Relaxed structures from a DFT study of F at the Σ3 (111)[1-10] symmetric tilt grain boundary in fcc Ir

They can include metastable forms and reference structures, such as a clean host or a free molecule. Learned potentials proposed many of the starting structures, and made any amorphous part.

A periodic cell (1 F and 143 Ir atoms), relaxed in r2SCAN with the first 12 atoms held:
144
Lattice="8.1564 -4.7091 0 8.1564 4.7091 0 0 0 26.646" pbc="T T T"
Ir 6.118 -3.532 0
Ir 8.836 -3.532 0
Ir 2.04 -1.177 0
Ir 4.758 -1.177 0
Ir 7.477 -1.177 0
Ir 10.196 -1.177 0
Ir 12.914 -1.177 0
Ir 3.399 1.177 0
Ir 6.117 1.177 0
Ir 8.836 1.177 0
Ir 11.555 1.177 0
Ir 7.477 3.532 0
Ir 7.479 -4.316 2.229
Ir 3.4 -1.963 2.233
Ir 6.118 -1.962 2.232
Ir 8.837 -1.964 2.229
Ir 11.556 -1.962 2.232
Ir 2.039 0.393 2.229
Ir 4.759 0.392 2.233
Ir 7.477 0.392 2.232
Ir 10.197 0.392 2.232
Ir 12.915 0.392 2.232
Ir 6.118 2.746 2.232
Ir 8.837 2.746 2.232
Ir 4.759 -2.747 4.444
Ir 7.477 -2.747 4.441
Ir 10.196 -2.747 4.441
Ir 0.68 -0.393 4.441
Ir 3.398 -0.392 4.439
Ir 6.118 -0.393 4.444
Ir 8.837 -0.394 4.439
Ir 11.556 -0.392 4.444
Ir 14.276 -0.392 4.439
Ir 4.758 1.962 4.444
Ir 7.477 1.962 4.444
Ir 10.196 1.962 4.444
Ir 8.837 -3.533 6.663
Ir 2.042 -1.179 6.664
Ir 4.765 -1.181 6.677
Ir 7.478 -1.176 6.663
Ir 10.197 -1.176 6.663
Ir 12.91 -1.181 6.676
Ir 3.401 1.176 6.664
Ir 6.119 1.177 6.666
Ir 8.837 1.183 6.676
Ir 11.556 1.177 6.666
Ir 14.273 1.176 6.663
Ir 7.477 3.53 6.663
Ir 7.478 -4.317 8.882
Ir 3.398 -1.961 8.889
Ir 6.127 -1.967 8.907
Ir 8.837 -1.963 8.882
Ir 11.55 -1.967 8.908
Ir 2.041 0.392 8.883
Ir 4.757 0.392 8.889
Ir 7.479 0.39 8.89
Ir 10.197 0.39 8.889
Ir 12.918 0.392 8.89
Ir 6.121 2.747 8.889
Ir 8.838 2.754 8.908
Ir 7.447 -2.73 11.078
Ir 10.229 -2.729 11.076
Ir 3.376 -0.379 11.119
Ir 6.115 -0.389 11.1
Ir 8.838 -0.421 11.12
Ir 11.559 -0.388 11.101
Ir 14.299 -0.379 11.12
Ir 4.766 1.963 11.102
Ir 7.475 1.956 11.101
Ir 10.199 1.956 11.102
Ir 12.91 1.963 11.1
Ir 8.838 4.279 11.076
F 8.84 -3.535 12.862
Ir 4.756 -1.176 13.324
Ir 7.472 -1.167 13.334
Ir 10.206 -1.164 13.334
Ir 12.919 -1.176 13.323
Ir 3.415 1.176 13.335
Ir 6.119 1.176 13.325
Ir 8.838 1.172 13.323
Ir 11.557 1.177 13.325
Ir 14.262 1.177 13.333
Ir 7.47 3.517 13.334
Ir 10.205 3.518 13.335
Ir 7.493 -2.756 15.519
Ir 10.183 -2.755 15.52
Ir 0.681 -0.378 15.52
Ir 3.375 -0.379 15.532
Ir 8.838 -0.423 15.532
Ir 14.301 -0.379 15.532
Ir 4.762 -2.743 15.551
Ir 6.116 -0.399 15.551
Ir 11.56 -0.399 15.551
Ir 4.757 1.967 15.55
Ir 7.485 1.961 15.551
Ir 10.191 1.96 15.55
Ir 7.479 -4.316 17.753
Ir 6.118 -1.962 17.757
Ir 8.837 -1.965 17.752
Ir 11.558 -1.962 17.757
Ir 2.037 0.394 17.752
Ir 4.755 0.397 17.755
Ir 7.475 0.387 17.755
Ir 10.198 0.386 17.755
Ir 12.918 0.397 17.755
Ir 6.124 2.748 17.755
Ir 8.838 2.744 17.757
Ir 11.55 2.748 17.755
Ir 6.121 -3.533 19.984
Ir 8.838 -3.533 19.974
Ir 2.04 -1.176 19.983
Ir 4.764 -1.181 19.966
Ir 7.479 -1.179 19.983
Ir 10.196 -1.179 19.984
Ir 12.911 -1.182 19.968
Ir 3.398 1.176 19.983
Ir 6.119 1.177 19.982
Ir 8.838 1.183 19.968
Ir 11.556 1.176 19.982
Ir 7.478 3.533 19.984
Ir 4.759 -2.748 22.203
Ir 7.478 -2.748 22.205
Ir 10.196 -2.748 22.205
Ir 0.681 -0.393 22.205
Ir 3.401 -0.394 22.202
Ir 6.118 -0.393 22.203
Ir 8.838 -0.391 22.202
Ir 11.556 -0.393 22.203
Ir 14.273 -0.395 22.203
Ir 4.759 1.962 22.203
Ir 7.478 1.961 22.203
Ir 10.197 1.962 22.203
Ir 7.477 -4.316 24.416
Ir 3.398 -1.962 24.413
Ir 6.118 -1.962 24.414
Ir 8.836 -1.963 24.416
Ir 11.555 -1.962 24.415
Ir 2.038 0.393 24.416
Ir 4.758 0.393 24.413
Ir 7.477 0.393 24.413
Ir 10.196 0.393 24.413
Ir 12.915 0.392 24.413
Ir 6.117 2.747 24.413
Ir 8.836 2.747 24.415

A periodic cell (1 F and 143 Ir atoms), relaxed in r2SCAN with the first 12 atoms held:
144
Lattice="8.1564 -4.7091 0 8.1564 4.7091 0 0 0 26.646" pbc="T T T"
Ir 6.118 -3.532 0
Ir 8.836 -3.532 0
Ir 2.04 -1.177 0
Ir 4.758 -1.177 0
Ir 7.477 -1.177 0
Ir 10.196 -1.177 0
Ir 12.914 -1.177 0
Ir 3.399 1.177 0
Ir 6.117 1.177 0
Ir 8.836 1.177 0
Ir 11.555 1.177 0
Ir 7.477 3.532 0
Ir 7.48 -4.316 2.228
Ir 3.399 -1.963 2.233
Ir 6.119 -1.963 2.233
Ir 8.837 -1.962 2.232
Ir 11.556 -1.962 2.232
Ir 2.04 0.391 2.232
Ir 4.757 0.393 2.228
Ir 7.478 0.392 2.233
Ir 10.197 0.389 2.228
Ir 12.915 0.392 2.233
Ir 6.118 2.747 2.233
Ir 8.837 2.746 2.233
Ir 4.758 -2.747 4.441
Ir 7.474 -2.748 4.439
Ir 10.196 -2.747 4.437
Ir 3.402 -0.395 4.439
Ir 6.123 -0.396 4.45
Ir 8.836 -0.389 4.439
Ir 11.556 -0.389 4.438
Ir 14.269 -0.395 4.45
Ir 4.762 1.96 4.439
Ir 7.477 1.962 4.441
Ir 10.195 1.967 4.45
Ir 8.834 4.314 4.438
Ir 6.12 -3.533 6.665
Ir 8.838 -3.532 6.657
Ir 2.041 -1.166 6.685
Ir 4.758 -1.176 6.663
Ir 7.489 -1.184 6.685
Ir 10.197 -1.179 6.657
Ir 12.906 -1.184 6.685
Ir 3.398 1.178 6.657
Ir 6.116 1.177 6.663
Ir 8.838 1.175 6.665
Ir 11.555 1.175 6.663
Ir 7.479 3.533 6.663
Ir 7.498 -4.307 8.909
Ir 6.11 -1.962 8.89
Ir 8.794 -1.938 8.86
Ir 11.6 -1.939 8.857
Ir 2.041 0.342 8.857
Ir 4.74 0.403 8.908
Ir 7.473 0.399 8.89
Ir 10.198 0.369 8.909
Ir 12.919 0.4 8.89
Ir 6.128 2.747 8.891
Ir 8.832 2.74 8.89
Ir 11.561 2.738 8.891
F 10.194 -2.747 10.578
Ir 4.759 -2.748 11.094
Ir 7.477 -2.747 11.11
Ir 3.401 -0.394 11.109
Ir 6.118 -0.393 11.098
Ir 8.837 -0.392 11.11
Ir 11.558 -0.394 11.11
Ir 14.277 -0.394 11.097
Ir 4.76 1.961 11.109
Ir 7.478 1.961 11.094
Ir 10.198 1.96 11.098
Ir 8.838 4.314 11.11
Ir 8.854 -3.523 13.3
Ir 2.041 -1.162 13.307
Ir 4.762 -1.173 13.322
Ir 7.492 -1.186 13.307
Ir 10.197 -1.197 13.3
Ir 12.902 -1.186 13.307
Ir 3.383 1.186 13.299
Ir 6.116 1.172 13.322
Ir 8.843 1.177 13.322
Ir 11.551 1.177 13.322
Ir 14.277 1.171 13.322
Ir 7.475 3.535 13.322
Ir 4.758 -2.747 15.544
Ir 7.479 -2.748 15.545
Ir 10.196 -2.747 15.512
Ir 0.681 -0.391 15.544
Ir 3.398 -0.391 15.545
Ir 6.119 -0.393 15.546
Ir 8.838 -0.394 15.545
Ir 11.554 -0.394 15.544
Ir 14.274 -0.393 15.546
Ir 4.756 1.962 15.545
Ir 7.477 1.962 15.544
Ir 10.196 1.963 15.546
Ir 7.477 -4.316 17.758
Ir 3.397 -1.96 17.751
Ir 6.119 -1.963 17.752
Ir 8.838 -1.963 17.756
Ir 11.552 -1.963 17.756
Ir 2.039 0.395 17.756
Ir 4.756 0.393 17.757
Ir 7.478 0.391 17.752
Ir 10.195 0.392 17.758
Ir 12.912 0.392 17.752
Ir 6.115 2.747 17.751
Ir 8.836 2.749 17.752
Ir 6.117 -3.533 19.979
Ir 8.837 -3.532 19.98
Ir 2.04 -1.177 19.979
Ir 4.759 -1.178 19.978
Ir 7.478 -1.178 19.978
Ir 10.196 -1.178 19.98
Ir 12.915 -1.178 19.979
Ir 3.399 1.177 19.981
Ir 6.119 1.177 19.978
Ir 8.837 1.178 19.979
Ir 11.556 1.178 19.978
Ir 7.477 3.531 19.978
Ir 4.758 -2.748 22.203
Ir 7.478 -2.748 22.205
Ir 10.196 -2.747 22.204
Ir 0.68 -0.393 22.205
Ir 3.399 -0.392 22.205
Ir 6.118 -0.393 22.202
Ir 8.837 -0.393 22.205
Ir 11.555 -0.392 22.205
Ir 14.273 -0.393 22.202
Ir 4.758 1.962 22.205
Ir 7.478 1.962 22.203
Ir 10.196 1.963 22.202
Ir 7.476 -4.317 24.414
Ir 3.398 -1.962 24.414
Ir 6.116 -1.961 24.414
Ir 8.836 -1.962 24.416
Ir 11.554 -1.962 24.416
Ir 2.039 0.394 24.416
Ir 4.757 0.393 24.413
Ir 7.475 0.393 24.414
Ir 10.195 0.393 24.414
Ir 12.914 0.394 24.414
Ir 6.117 2.748 24.414
Ir 8.835 2.747 24.414

A periodic cell (1 F and 144 Ir atoms), relaxed in r2SCAN with the first 12 atoms held:
145
Lattice="8.1564 -4.7091 0 8.1564 4.7091 0 0 0 26.646" pbc="T T T"
Ir 6.118 -3.532 0
Ir 8.836 -3.532 0
Ir 2.04 -1.177 0
Ir 4.758 -1.177 0
Ir 7.477 -1.177 0
Ir 10.196 -1.177 0
Ir 12.914 -1.177 0
Ir 3.399 1.177 0
Ir 6.117 1.177 0
Ir 8.836 1.177 0
Ir 11.555 1.177 0
Ir 7.477 3.532 0
Ir 7.478 -4.316 2.216
Ir 3.4 -1.963 2.222
Ir 6.118 -1.962 2.221
Ir 8.837 -1.964 2.216
Ir 11.556 -1.962 2.221
Ir 2.038 0.393 2.217
Ir 4.759 0.392 2.222
Ir 7.477 0.393 2.222
Ir 10.196 0.393 2.221
Ir 12.914 0.392 2.222
Ir 6.117 2.746 2.221
Ir 8.836 2.746 2.221
Ir 4.758 -2.746 4.424
Ir 7.479 -2.748 4.421
Ir 10.192 -2.748 4.421
Ir 0.679 -0.389 4.421
Ir 3.389 -0.387 4.415
Ir 6.117 -0.393 4.424
Ir 8.835 -0.403 4.415
Ir 11.554 -0.393 4.423
Ir 14.283 -0.387 4.415
Ir 4.756 1.963 4.424
Ir 7.476 1.963 4.423
Ir 10.194 1.963 4.424
Ir 6.116 -3.53 6.637
Ir 4.746 -1.171 6.625
Ir 7.474 -1.177 6.637
Ir 10.198 -1.177 6.637
Ir 12.926 -1.171 6.625
Ir 3.401 1.18 6.637
Ir 6.117 1.177 6.64
Ir 8.836 1.164 6.625
Ir 11.555 1.178 6.64
Ir 7.478 3.529 6.637
Ir 10.195 3.529 6.637
Ir 8.836 -3.532 6.657
Ir 6.073 -1.937 8.803
Ir 11.598 -1.936 8.804
Ir 8.836 2.697 8.804
Ir 7.482 -4.313 8.885
Ir 3.391 -1.954 8.856
Ir 8.835 -1.968 8.885
Ir 2.034 0.396 8.883
Ir 4.747 0.395 8.856
Ir 7.479 0.382 8.855
Ir 10.192 0.382 8.856
Ir 12.924 0.396 8.855
Ir 6.125 2.755 8.856
Ir 7.2 -2.587 10.989
Ir 10.474 -2.586 10.99
Ir 8.836 3.995 10.99
Ir 3.372 -0.377 11.086
Ir 8.836 -0.422 11.087
Ir 14.3 -0.378 11.087
Ir 6.074 -0.336 11.076
Ir 11.6 -0.335 11.076
Ir 7.449 1.895 11.076
Ir 10.224 1.896 11.079
Ir 4.829 1.971 11.079
Ir 12.844 1.972 11.076
F 8.836 -3.531 11.675
Ir 6.141 -3.524 13.332
Ir 2.024 -1.165 13.331
Ir 4.748 -1.172 13.333
Ir 7.482 -1.201 13.332
Ir 10.196 -1.2 13.334
Ir 12.929 -1.171 13.331
Ir 3.381 1.184 13.331
Ir 6.12 1.175 13.335
Ir 8.839 1.162 13.331
Ir 11.558 1.176 13.335
Ir 7.497 3.543 13.334
Ir 8.841 -3.534 13.694
Ir 3.399 -0.393 15.567
Ir 6.118 -0.387 15.576
Ir 8.838 -0.395 15.567
Ir 11.556 -0.387 15.576
Ir 14.276 -0.392 15.567
Ir 4.764 1.959 15.575
Ir 7.473 1.958 15.576
Ir 10.201 1.959 15.575
Ir 12.91 1.959 15.576
Ir 7.438 -2.724 15.651
Ir 10.236 -2.724 15.651
Ir 8.837 4.27 15.651
Ir 3.401 -1.963 17.785
Ir 6.104 -1.954 17.808
Ir 8.836 -1.954 17.802
Ir 11.569 -1.955 17.808
Ir 2.047 0.388 17.801
Ir 4.76 0.391 17.785
Ir 7.477 0.395 17.785
Ir 10.195 0.395 17.785
Ir 12.913 0.391 17.785
Ir 15.627 0.388 17.802
Ir 6.115 2.746 17.785
Ir 8.837 2.731 17.807
Ir 6.116 -3.531 20.008
Ir 8.837 -3.532 20.01
Ir 4.752 -1.173 20.016
Ir 7.476 -1.177 20.008
Ir 10.199 -1.176 20.008
Ir 12.923 -1.174 20.017
Ir 3.402 1.179 20.008
Ir 6.119 1.177 20.006
Ir 8.838 1.168 20.017
Ir 11.556 1.176 20.006
Ir 7.478 3.529 20.008
Ir 10.197 3.528 20.008
Ir 4.757 -2.747 22.225
Ir 7.476 -2.747 22.224
Ir 10.197 -2.747 22.223
Ir 3.397 -0.391 22.225
Ir 6.117 -0.391 22.225
Ir 8.837 -0.394 22.225
Ir 11.556 -0.391 22.225
Ir 14.275 -0.392 22.225
Ir 4.76 1.963 22.225
Ir 7.476 1.961 22.225
Ir 10.197 1.96 22.225
Ir 8.836 4.316 22.223
Ir 7.476 -4.316 24.424
Ir 3.397 -1.962 24.427
Ir 6.116 -1.962 24.424
Ir 8.835 -1.962 24.424
Ir 11.554 -1.962 24.425
Ir 2.038 0.393 24.424
Ir 4.757 0.394 24.426
Ir 7.476 0.392 24.427
Ir 10.195 0.392 24.427
Ir 12.914 0.393 24.427
Ir 6.117 2.748 24.427
Ir 8.835 2.747 24.426

A slab (1 F and 144 Ir atoms), relaxed in r2SCAN with the first 12 atoms held:
145
Lattice="8.1564 -4.7091 0 8.1564 4.7091 0 0 0 37.32" pbc="T T F"
Ir 6.118 -3.532 19.77
Ir 8.836 -3.532 19.77
Ir 2.04 -1.178 19.77
Ir 4.759 -1.178 19.77
Ir 7.477 -1.178 19.77
Ir 10.196 -1.178 19.77
Ir 12.915 -1.178 19.77
Ir 3.399 1.177 19.77
Ir 6.118 1.177 19.77
Ir 8.837 1.177 19.77
Ir 11.556 1.177 19.77
Ir 7.477 3.531 19.77
F 10.183 -1.17 4.5
Ir 10.194 -1.177 6.443
Ir 8.818 -3.555 6.514
Ir 2.038 -1.175 6.507
Ir 4.757 -1.177 6.507
Ir 7.448 -1.18 6.514
Ir 12.941 -1.181 6.514
Ir 3.415 1.155 6.514
Ir 6.118 1.176 6.507
Ir 8.824 1.203 6.514
Ir 11.565 1.204 6.514
Ir 14.271 1.176 6.507
Ir 7.476 3.532 6.507
Ir 10.194 -2.731 8.647
Ir 8.847 -0.399 8.649
Ir 11.54 -0.399 8.647
Ir 7.479 -2.744 8.68
Ir 0.682 -0.391 8.684
Ir 3.393 -0.391 8.685
Ir 6.119 -0.389 8.685
Ir 14.269 -0.389 8.685
Ir 4.753 1.965 8.68
Ir 7.474 1.959 8.685
Ir 10.194 1.958 8.68
Ir 12.914 1.959 8.684
Ir 3.399 -1.962 10.881
Ir 6.116 -1.962 10.881
Ir 8.837 -1.962 10.878
Ir 11.554 -1.962 10.879
Ir 2.039 0.39 10.888
Ir 4.757 0.392 10.881
Ir 7.475 0.393 10.888
Ir 10.196 0.391 10.878
Ir 12.916 0.393 10.888
Ir 15.633 0.392 10.881
Ir 6.117 2.747 10.881
Ir 8.835 2.747 10.881
Ir 6.118 -3.532 13.111
Ir 8.838 -3.53 13.11
Ir 4.758 -1.178 13.112
Ir 7.479 -1.178 13.11
Ir 10.196 -1.178 13.107
Ir 12.912 -1.178 13.11
Ir 3.397 1.179 13.11
Ir 6.117 1.177 13.111
Ir 8.838 1.175 13.11
Ir 11.554 1.175 13.11
Ir 7.477 3.531 13.112
Ir 10.196 3.531 13.111
Ir 7.474 -2.748 15.332
Ir 10.195 -2.746 15.336
Ir 0.679 -0.391 15.333
Ir 3.398 -0.391 15.333
Ir 6.118 -0.393 15.333
Ir 8.836 -0.393 15.335
Ir 11.554 -0.393 15.335
Ir 14.272 -0.393 15.333
Ir 4.76 1.961 15.331
Ir 7.477 1.962 15.332
Ir 10.195 1.965 15.332
Ir 12.913 1.962 15.333
Ir 7.477 -4.317 17.543
Ir 3.398 -1.962 17.542
Ir 6.117 -1.962 17.542
Ir 8.836 -1.962 17.542
Ir 11.555 -1.962 17.542
Ir 2.039 0.392 17.543
Ir 4.757 0.392 17.542
Ir 7.476 0.393 17.543
Ir 10.195 0.392 17.542
Ir 12.914 0.393 17.543
Ir 6.117 2.747 17.542
Ir 8.836 2.747 17.542
Ir 7.474 -4.316 22.001
Ir 3.396 -1.961 22.001
Ir 6.115 -1.961 22.001
Ir 8.834 -1.961 22.001
Ir 11.552 -1.961 22.001
Ir 2.037 0.394 22.001
Ir 4.755 0.394 22.001
Ir 7.474 0.394 22.001
Ir 10.193 0.393 22.001
Ir 12.912 0.394 22.001
Ir 6.115 2.748 22.001
Ir 8.834 2.748 22.001
Ir 4.756 -2.746 24.21
Ir 7.475 -2.746 24.209
Ir 10.193 -2.746 24.21
Ir 0.677 -0.391 24.21
Ir 3.396 -0.391 24.21
Ir 6.115 -0.391 24.21
Ir 8.834 -0.391 24.21
Ir 11.553 -0.391 24.21
Ir 14.272 -0.391 24.21
Ir 4.756 1.963 24.209
Ir 7.474 1.963 24.21
Ir 10.193 1.963 24.209
Ir 6.116 -3.532 26.44
Ir 8.835 -3.532 26.44
Ir 2.038 -1.177 26.44
Ir 4.757 -1.177 26.44
Ir 7.476 -1.177 26.44
Ir 10.195 -1.177 26.44
Ir 12.913 -1.177 26.44
Ir 3.398 1.178 26.44
Ir 6.117 1.177 26.44
Ir 8.835 1.177 26.44
Ir 11.554 1.178 26.44
Ir 7.476 3.532 26.44
Ir 7.474 -4.316 28.647
Ir 3.396 -1.961 28.647
Ir 6.115 -1.961 28.647
Ir 8.834 -1.961 28.647
Ir 11.553 -1.961 28.647
Ir 2.037 0.394 28.647
Ir 4.756 0.394 28.647
Ir 7.474 0.394 28.647
Ir 10.193 0.393 28.647
Ir 12.912 0.393 28.647
Ir 6.115 2.748 28.647
Ir 8.834 2.748 28.647
Ir 4.756 -2.746 30.817
Ir 7.474 -2.746 30.817
Ir 10.194 -2.746 30.817
Ir 0.678 -0.391 30.817
Ir 3.396 -0.392 30.817
Ir 6.115 -0.392 30.817
Ir 8.834 -0.391 30.817
Ir 11.553 -0.392 30.817
Ir 14.272 -0.392 30.817
Ir 4.756 1.963 30.817
Ir 7.475 1.963 30.817
Ir 10.194 1.963 30.817

A slab (1 F and 144 Ir atoms), relaxed in r2SCAN with the first 12 atoms held:
145
Lattice="8.1564 -4.7091 0 8.1564 4.7091 0 0 0 37.32" pbc="T T F"
Ir 6.118 -3.532 19.77
Ir 8.836 -3.532 19.77
Ir 2.04 -1.178 19.77
Ir 4.759 -1.178 19.77
Ir 7.477 -1.178 19.77
Ir 10.196 -1.178 19.77
Ir 12.915 -1.178 19.77
Ir 3.399 1.177 19.77
Ir 6.118 1.177 19.77
Ir 8.837 1.177 19.77
Ir 11.556 1.177 19.77
Ir 7.477 3.531 19.77
F 11.55 -1.363 4.773
Ir 6.13 -3.519 6.499
Ir 8.83 -3.544 6.506
Ir 4.774 -1.181 6.502
Ir 7.472 -1.186 6.498
Ir 10.203 -1.153 6.477
Ir 12.919 -1.155 6.477
Ir 3.404 1.112 6.533
Ir 6.136 1.167 6.506
Ir 8.836 1.188 6.5
Ir 11.561 1.221 6.528
Ir 7.493 3.522 6.498
Ir 10.191 3.528 6.502
Ir 8.864 -0.409 8.623
Ir 14.254 -0.408 8.621
Ir 4.768 -2.751 8.683
Ir 7.484 -2.755 8.679
Ir 10.199 -2.744 8.674
Ir 3.403 -0.39 8.675
Ir 6.128 -0.395 8.679
Ir 11.559 -0.394 8.696
Ir 4.763 1.964 8.673
Ir 7.48 1.955 8.682
Ir 10.196 1.957 8.682
Ir 8.836 4.314 8.679
Ir 7.485 -4.317 10.887
Ir 3.404 -1.956 10.874
Ir 6.126 -1.963 10.879
Ir 8.838 -1.96 10.875
Ir 11.56 -1.965 10.886
Ir 2.041 0.391 10.88
Ir 4.767 0.392 10.88
Ir 7.478 0.392 10.888
Ir 10.196 0.392 10.877
Ir 12.925 0.392 10.877
Ir 6.126 2.749 10.876
Ir 8.838 2.746 10.879
Ir 6.12 -3.534 13.107
Ir 8.844 -3.531 13.11
Ir 2.044 -1.178 13.107
Ir 4.762 -1.178 13.107
Ir 7.484 -1.179 13.109
Ir 10.2 -1.177 13.107
Ir 12.919 -1.177 13.107
Ir 3.403 1.177 13.11
Ir 6.119 1.179 13.111
Ir 8.843 1.176 13.107
Ir 11.56 1.172 13.108
Ir 7.479 3.53 13.109
Ir 4.76 -2.747 15.33
Ir 7.479 -2.748 15.335
Ir 10.195 -2.749 15.329
Ir 0.682 -0.393 15.331
Ir 3.401 -0.394 15.331
Ir 6.12 -0.393 15.331
Ir 8.839 -0.392 15.332
Ir 11.557 -0.394 15.335
Ir 14.276 -0.392 15.332
Ir 4.764 1.96 15.329
Ir 7.48 1.961 15.335
Ir 10.199 1.962 15.33
Ir 7.478 -4.318 17.543
Ir 3.4 -1.963 17.542
Ir 6.119 -1.963 17.541
Ir 8.839 -1.962 17.541
Ir 11.557 -1.963 17.539
Ir 2.041 0.392 17.542
Ir 4.758 0.392 17.542
Ir 7.478 0.392 17.543
Ir 10.197 0.392 17.542
Ir 12.916 0.392 17.542
Ir 6.118 2.747 17.541
Ir 8.838 2.747 17.541
Ir 7.474 -4.315 22.002
Ir 3.396 -1.961 22.002
Ir 6.115 -1.961 22.002
Ir 8.834 -1.961 22.002
Ir 11.552 -1.961 22.001
Ir 2.037 0.394 22.001
Ir 4.755 0.394 22.002
Ir 7.474 0.394 22.002
Ir 10.193 0.393 22.001
Ir 12.912 0.393 22.001
Ir 6.115 2.748 22.002
Ir 8.834 2.748 22.002
Ir 4.755 -2.746 24.211
Ir 7.474 -2.746 24.211
Ir 10.193 -2.746 24.211
Ir 0.677 -0.392 24.211
Ir 3.396 -0.391 24.211
Ir 6.115 -0.391 24.211
Ir 8.834 -0.391 24.211
Ir 11.553 -0.391 24.211
Ir 14.271 -0.392 24.211
Ir 4.755 1.963 24.211
Ir 7.474 1.963 24.211
Ir 10.193 1.963 24.211
Ir 6.116 -3.532 26.442
Ir 8.835 -3.532 26.442
Ir 2.038 -1.177 26.442
Ir 4.757 -1.177 26.442
Ir 7.476 -1.177 26.442
Ir 10.194 -1.177 26.442
Ir 12.913 -1.177 26.442
Ir 3.397 1.177 26.442
Ir 6.116 1.178 26.442
Ir 8.835 1.178 26.442
Ir 11.554 1.177 26.442
Ir 7.476 3.532 26.442
Ir 7.474 -4.316 28.649
Ir 3.396 -1.961 28.649
Ir 6.115 -1.961 28.649
Ir 8.834 -1.961 28.649
Ir 11.552 -1.961 28.649
Ir 2.037 0.393 28.649
Ir 4.755 0.393 28.649
Ir 7.474 0.393 28.649
Ir 10.193 0.393 28.649
Ir 12.912 0.393 28.649
Ir 6.115 2.748 28.649
Ir 8.834 2.748 28.649
Ir 4.756 -2.746 30.82
Ir 7.474 -2.746 30.82
Ir 10.193 -2.746 30.82
Ir 0.677 -0.392 30.82
Ir 3.396 -0.392 30.82
Ir 6.115 -0.392 30.82
Ir 8.834 -0.392 30.82
Ir 11.553 -0.392 30.82
Ir 14.271 -0.392 30.82
Ir 4.756 1.963 30.82
Ir 7.475 1.963 30.82
Ir 10.193 1.963 30.82

A slab (1 F and 144 Ir atoms), relaxed in r2SCAN with the first 12 atoms held:
145
Lattice="8.1564 -4.7091 0 8.1564 4.7091 0 0 0 37.32" pbc="T T F"
Ir 6.118 -3.532 19.77
Ir 8.836 -3.532 19.77
Ir 2.04 -1.178 19.77
Ir 4.759 -1.178 19.77
Ir 7.477 -1.178 19.77
Ir 10.196 -1.178 19.77
Ir 12.915 -1.178 19.77
Ir 3.399 1.177 19.77
Ir 6.118 1.177 19.77
Ir 8.837 1.177 19.77
Ir 11.556 1.177 19.77
Ir 7.477 3.531 19.77
Ir 6.117 -3.532 6.502
Ir 8.836 -3.532 6.502
Ir 2.039 -1.178 6.502
Ir 4.758 -1.177 6.502
Ir 7.477 -1.178 6.502
Ir 10.196 -1.177 6.502
Ir 12.914 -1.178 6.502
Ir 3.398 1.177 6.502
Ir 6.117 1.177 6.502
Ir 8.836 1.177 6.502
Ir 11.555 1.177 6.502
Ir 7.477 3.532 6.502
Ir 4.758 -2.747 8.673
Ir 7.476 -2.747 8.672
Ir 10.195 -2.747 8.672
Ir 0.679 -0.393 8.673
Ir 3.398 -0.393 8.672
Ir 6.117 -0.393 8.672
Ir 8.836 -0.392 8.672
Ir 11.555 -0.392 8.672
Ir 14.274 -0.393 8.672
Ir 4.758 1.962 8.673
Ir 7.476 1.962 8.672
Ir 10.195 1.962 8.672
Ir 7.477 -4.317 10.88
Ir 3.399 -1.963 10.88
Ir 6.118 -1.963 10.88
Ir 8.836 -1.963 10.88
Ir 11.555 -1.963 10.88
Ir 2.039 0.392 10.88
Ir 4.758 0.392 10.88
Ir 7.477 0.392 10.88
Ir 10.196 0.392 10.88
Ir 12.915 0.392 10.88
Ir 6.118 2.747 10.88
Ir 8.836 2.747 10.88
Ir 6.118 -3.533 13.108
Ir 8.837 -3.533 13.108
Ir 2.04 -1.178 13.108
Ir 4.759 -1.178 13.108
Ir 7.478 -1.178 13.108
Ir 10.196 -1.178 13.108
Ir 12.915 -1.178 13.108
Ir 3.399 1.177 13.108
Ir 6.118 1.177 13.108
Ir 8.837 1.177 13.108
Ir 11.556 1.177 13.108
Ir 7.478 3.531 13.108
Ir 4.758 -2.747 15.332
Ir 7.476 -2.747 15.332
Ir 10.195 -2.747 15.332
Ir 0.679 -0.392 15.332
Ir 3.398 -0.392 15.331
Ir 6.117 -0.392 15.332
Ir 8.836 -0.392 15.331
Ir 11.555 -0.392 15.332
Ir 14.274 -0.393 15.331
Ir 4.758 1.962 15.331
Ir 7.476 1.962 15.332
Ir 10.195 1.962 15.332
Ir 7.477 -4.317 17.542
Ir 3.398 -1.962 17.542
Ir 6.117 -1.962 17.542
Ir 8.836 -1.963 17.541
Ir 11.555 -1.962 17.542
Ir 2.039 0.392 17.542
Ir 4.758 0.392 17.542
Ir 7.476 0.392 17.541
Ir 10.196 0.392 17.541
Ir 12.914 0.392 17.542
Ir 6.117 2.747 17.542
Ir 8.836 2.747 17.542
Ir 7.474 -4.314 22.002
Ir 3.395 -1.96 22.002
Ir 6.112 -1.961 22.003
Ir 8.833 -1.959 21.999
Ir 11.554 -1.961 22.003
Ir 2.036 0.395 22.002
Ir 4.756 0.394 22.002
Ir 7.475 0.394 21.999
Ir 10.192 0.394 21.999
Ir 12.911 0.394 22.002
Ir 6.115 2.749 22.002
Ir 8.833 2.752 22.003
Ir 4.756 -2.745 24.21
Ir 7.476 -2.743 24.211
Ir 10.191 -2.743 24.211
Ir 0.677 -0.391 24.21
Ir 3.396 -0.39 24.209
Ir 6.117 -0.39 24.211
Ir 8.833 -0.39 24.214
Ir 11.55 -0.39 24.212
Ir 14.271 -0.39 24.209
Ir 4.755 1.964 24.21
Ir 7.475 1.962 24.211
Ir 10.192 1.962 24.211
Ir 6.116 -3.531 26.443
Ir 8.835 -3.532 26.436
Ir 2.038 -1.176 26.443
Ir 4.756 -1.175 26.443
Ir 7.477 -1.176 26.446
Ir 10.193 -1.176 26.446
Ir 12.913 -1.175 26.442
Ir 3.397 1.178 26.443
Ir 6.114 1.18 26.436
Ir 8.836 1.177 26.446
Ir 11.556 1.18 26.436
Ir 7.474 3.534 26.443
Ir 7.477 -4.313 28.64
Ir 6.118 -1.957 28.644
Ir 11.548 -1.958 28.644
Ir 2.032 0.396 28.64
Ir 4.758 0.398 28.64
Ir 12.908 0.398 28.64
Ir 6.114 2.745 28.64
Ir 8.833 2.745 28.645
Ir 11.553 2.746 28.64
Ir 8.833 -1.944 28.677
Ir 7.486 0.388 28.676
Ir 10.179 0.388 28.677
Ir 7.457 -2.767 30.811
Ir 10.21 -2.765 30.811
Ir 0.677 -0.388 30.817
Ir 3.396 -0.39 30.817
Ir 6.088 -0.393 30.811
Ir 11.579 -0.395 30.811
Ir 14.271 -0.39 30.817
Ir 4.758 1.963 30.818
Ir 7.464 1.989 30.811
Ir 10.203 1.991 30.811
Ir 12.91 1.963 30.817
Ir 8.834 -0.391 30.884
F 8.826 -0.385 32.828
